Relaxed structures from a DFT study of an O vacancy holding one H in amorphous InGaZnO4 (cooled at 3 K/ps)

They can include metastable forms and reference structures, such as a clean host or a free molecule. Learned potentials proposed many of the starting structures, and made any amorphous part.

A periodic cell (Ga24HIn24O95Zn24, charge +1), relaxed in r2SCAN:
168
Lattice="12.9457 0 0 0 12.9457 0 0 0 12.9457" pbc="T T T"
O 10.084 4.486 0.013
Zn 1.075 2.514 0.145
O 2.322 6.292 0.065
Zn 3.41 7.901 0.119
In 11.116 8.465 0.217
O 8.268 0.075 0.384
O 5.252 7.901 0.389
O 12.412 6.673 0.598
Ga 4.572 12.495 0.622
In 2.199 10.384 0.666
O 5.108 4.42 0.908
Ga 12.017 4.822 0.917
O 9.497 7.442 0.856
Ga 9.924 0.652 1.018
Zn 12.406 11.474 1.07
Zn 7.367 1.749 1.329
O 12.38 9.518 1.436
O 7.682 10.05 1.497
O 4.305 10.762 1.501
In 4.299 2.498 1.636
In 6.312 5.956 1.559
Zn 5.811 9.409 1.637
Ga 9.459 3.809 1.664
O 2.412 8.562 1.882
O 10.984 12.43 1.888
O 0.944 1.915 1.966
In 1.179 6.748 2.015
Ga 8.642 8.562 2.001
O 1.241 11.609 2.042
O 3.836 0.475 2.09
O 0.63 4.771 2.072
O 7.907 4.615 2.162
O 9.245 1.985 2.257
O 10.999 4.377 2.446
O 7.089 7.675 2.389
Zn 1.953 0.421 2.559
O 6.117 2.069 2.696
Ga 1.223 3.356 3.045
O 3.115 3.479 3.173
O 2.919 6.33 3.244
Ga 11.937 9.144 3.171
O 10.002 9.043 3.255
O 12.88 7.609 3.504
O 4.891 8.894 3.525
Zn 4.446 10.906 3.522
Ga 3.23 8.143 3.579
O 5.635 5.677 3.657
Zn 11.097 12.142 3.739
Ga 3.92 4.957 3.942
Ga 5.875 0.871 4.045
Zn 1.132 11.221 4.022
O 5.903 11.995 4.131
In 7.689 4.719 4.195
O 12.26 10.645 4.158
Zn 9.328 1.709 4.298
Zn 11.407 4.368 4.34
In 6.479 7.703 4.38
O 1.344 0.231 4.541
O 0.147 3.318 4.573
O 8.435 6.632 4.569
O 2.928 10.893 4.776
O 9.476 3.593 4.935
Ga 9.327 9.674 4.862
O 11.061 0.738 5.04
O 7.571 1.02 5.029
O 4.378 1.331 5.04
O 7.495 9.505 5.038
O 9.466 11.528 4.961
O 2.412 8.042 5.211
In 0.44 7.092 5.441
Zn 7.376 11.742 5.354
O 11.389 6.003 5.47
In 0.187 1.571 5.66
O 6.682 4.05 5.8
O 3.845 4.472 5.776
Ga 9.739 6.78 5.834
In 3.054 12.76 5.871
O 9.893 8.599 6.25
Ga 3.91 2.645 6.28
Ga 10.342 12.476 6.348
Zn 6.965 2.203 6.427
O 6.1 7.347 6.371
O 0.13 8.828 6.498
In 2.105 9.493 6.64
O 2.297 1.76 6.751
Ga 9.398 3.858 6.81
In 5.546 5.428 6.853
O 0.808 5.668 6.881
In 7.147 9.076 7.13
O 9.043 5.649 7.173
O 11.348 11.229 7.219
O 7.637 11.251 7.241
O 1.821 11.482 7.22
O 11.15 3.638 7.298
Zn 11.92 5.398 7.447
O 5.331 2.376 7.487
O 9.859 0.653 7.695
O 12.826 1.107 7.731
In 11.447 9.146 7.688
O 4.365 12.68 7.657
O 8.224 2.835 7.78
In 2.298 4.879 7.908
O 5.399 9.744 8.025
H 3.308 3.47 8.122
Zn 6.013 11.621 8.184
O 4.012 6.029 8.29
O 11.267 7.054 8.266
Zn 11.15 2.038 8.367
In 12.932 11.977 8.354
O 2.621 8.571 8.502
O 6.523 5.169 8.832
O 7.912 8.156 8.823
Zn 3.093 11.707 8.754
Ga 4.998 1.222 8.914
In 1.664 1.775 8.878
In 8.514 6.157 9.122
Ga 4.334 8.797 9.13
Ga 7.3 3.387 9.261
O 0.116 10.087 9.32
O 1.059 3.71 9.365
In 9.313 12.572 9.379
O 10.422 9.333 9.577
O 1.586 12.623 9.647
Ga 4.985 5.734 9.801
O 5.852 12.721 9.828
O 3.469 1.582 9.866
O 11.396 12.473 10.042
Ga 11.274 7.297 10.069
Ga 8.649 9.259 10.123
Zn 1.767 9.462 10.096
O 3.678 10.358 10.07
O 6.059 2.401 10.155
O 11.35 2.773 10.204
O 8.564 4.314 10.24
O 12.598 5.911 10.427
O 5.125 7.544 10.368
O 8.337 11.105 10.389
O 8.638 1.249 10.452
Ga 12.678 4.045 10.601
O 9.613 6.909 10.759
In 11.697 10.528 10.922
Zn 4.858 11.439 11.034
Zn 11.851 1.021 11.24
O 4.647 4.613 11.176
O 12.174 8.371 11.337
Zn 4.097 2.428 11.432
In 6.897 0.832 11.542
In 9.542 2.911 11.488
Ga 1.55 12.625 11.515
O 0.781 1.32 11.588
O 7.596 8.965 11.639
Ga 6.325 7.708 11.835
In 0.744 6.979 11.853
O 2.039 8.814 11.962
Zn 6.344 4.132 12.195
O 0.37 11.342 12.235
O 12.913 3.991 12.434
O 7.064 6.055 12.376
Zn 9.05 6.091 12.439
O 3.101 12.026 12.35
O 10.252 10.307 12.459
O 6.044 11.768 12.458
O 7.654 2.796 12.643
In 8.139 10.941 12.623
O 10.747 1.613 12.684
O 5.189 1.299 12.797
Zn 3.466 4.829 12.802
O 2.975 2.972 12.931

A periodic cell (Ga24HIn24O95Zn24, charge +1), relaxed in HSE06:
168
Lattice="12.9457 0 0 0 12.9457 0 0 0 12.9457" pbc="T T T"
O 10.068 4.481 0.016
O 2.318 6.29 0.08
Zn 1.086 2.517 0.161
Zn 3.404 7.894 0.157
In 11.114 8.479 0.206
O 8.273 0.06 0.38
O 5.252 7.919 0.374
O 12.421 6.679 0.618
Ga 4.564 12.502 0.606
In 2.217 10.39 0.674
O 9.504 7.461 0.838
O 5.117 4.43 0.912
Ga 12.029 4.829 0.934
Ga 9.92 0.644 1.018
Zn 12.409 11.464 1.074
Zn 7.374 1.731 1.319
O 12.351 9.512 1.442
O 7.679 10.029 1.461
O 4.3 10.77 1.49
In 4.298 2.501 1.624
In 6.34 5.938 1.57
Zn 5.805 9.411 1.623
Ga 9.464 3.801 1.664
O 2.408 8.565 1.901
O 10.991 12.439 1.89
O 3.817 0.489 2.05
O 0.952 1.928 1.983
In 1.182 6.752 2.04
Ga 8.641 8.559 1.994
O 1.245 11.598 2.035
O 0.627 4.787 2.104
O 7.919 4.606 2.187
O 9.244 1.982 2.252
O 11 4.372 2.441
O 7.102 7.657 2.39
Zn 1.945 0.416 2.557
O 6.101 2.038 2.666
Ga 1.233 3.363 3.056
O 3.125 3.495 3.159
Ga 11.923 9.135 3.173
O 2.91 6.346 3.284
O 9.99 9.041 3.256
O 12.884 7.616 3.519
O 4.894 8.89 3.52
Zn 4.455 10.912 3.519
O 5.641 5.679 3.649
Ga 3.229 8.157 3.599
Zn 11.089 12.125 3.742
Ga 3.927 4.964 3.935
Ga 5.881 0.866 4.036
Zn 1.138 11.212 4.02
O 12.262 10.634 4.149
O 5.931 11.994 4.088
In 7.708 4.734 4.21
Zn 9.32 1.714 4.3
Zn 11.42 4.366 4.336
In 6.479 7.697 4.37
O 1.336 0.22 4.545
O 0.151 3.297 4.577
O 8.437 6.632 4.591
O 2.941 10.916 4.765
O 9.477 3.596 4.944
Ga 9.327 9.659 4.873
O 11.053 0.722 5.049
O 7.56 1.038 5.021
O 4.378 1.307 5.027
O 7.503 9.469 5.045
O 9.468 11.511 4.983
O 2.395 8.085 5.222
Zn 7.374 11.723 5.333
O 11.398 6.003 5.465
In 0.44 7.111 5.451
In 0.18 1.549 5.642
O 6.698 4.081 5.806
O 3.866 4.456 5.757
Ga 9.754 6.78 5.838
In 3.046 12.75 5.869
O 9.94 8.59 6.233
Ga 3.908 2.631 6.25
O 6.07 7.34 6.35
Zn 6.963 2.228 6.42
Ga 10.351 12.465 6.363
O 0.132 8.816 6.536
O 2.301 1.745 6.727
In 2.09 9.471 6.696
Ga 9.406 3.867 6.815
In 5.533 5.427 6.847
O 0.823 5.673 6.864
In 7.094 9.068 7.123
O 9.075 5.658 7.189
O 7.578 11.217 7.207
O 11.371 11.228 7.226
O 1.822 11.461 7.226
O 11.149 3.645 7.31
Zn 11.931 5.403 7.433
O 5.316 2.374 7.465
O 9.872 0.629 7.719
O 12.836 1.103 7.711
In 11.442 9.147 7.7
O 4.349 12.686 7.651
O 8.229 2.843 7.772
In 2.282 4.876 7.915
O 5.372 9.731 8.04
H 3.263 3.451 8.091
Zn 5.987 11.618 8.175
O 4.007 5.987 8.292
O 11.309 7.062 8.279
Zn 11.17 2.042 8.366
In 12.938 11.98 8.362
O 2.616 8.552 8.54
In 1.677 1.787 8.834
O 6.526 5.179 8.822
O 7.932 8.166 8.788
Zn 3.083 11.725 8.758
Ga 4.992 1.234 8.9
In 8.507 6.163 9.117
Ga 7.305 3.393 9.25
Ga 4.321 8.803 9.161
O 0.123 10.109 9.342
O 1.055 3.699 9.372
In 9.346 12.599 9.428
O 10.424 9.346 9.573
O 1.577 12.656 9.643
O 3.463 1.606 9.839
Ga 4.992 5.731 9.795
O 5.835 12.729 9.816
O 6.064 2.4 10.124
Ga 11.295 7.268 10.077
Ga 8.647 9.28 10.09
Zn 1.762 9.465 10.126
O 3.665 10.369 10.074
O 11.407 12.479 10.06
O 11.35 2.781 10.215
O 8.556 4.316 10.235
O 5.132 7.537 10.363
O 8.348 11.121 10.379
O 8.627 1.256 10.467
O 12.627 5.906 10.459
Ga 12.686 4.039 10.622
O 9.627 6.881 10.734
In 11.694 10.527 10.92
Zn 4.847 11.464 11.029
O 4.657 4.616 11.171
Zn 11.855 1.039 11.26
O 12.169 8.36 11.339
Zn 4.078 2.426 11.422
In 6.88 0.843 11.528
In 9.53 2.918 11.491
Ga 1.535 12.615 11.513
O 0.775 1.299 11.639
O 7.59 8.971 11.596
Ga 6.329 7.713 11.836
In 0.743 6.989 11.886
O 2.035 8.817 11.992
Zn 6.347 4.141 12.201
O 0.362 11.333 12.228
O 3.092 12.02 12.342
O 7.068 6.067 12.391
Zn 9.058 6.097 12.431
O 10.249 10.309 12.443
O 12.903 3.984 12.456
O 6.043 11.781 12.452
O 7.644 2.791 12.636
In 8.136 10.941 12.606
O 10.716 1.614 12.68
O 5.179 1.301 12.766
Zn 3.481 4.837 12.796
O 2.982 2.987 12.932
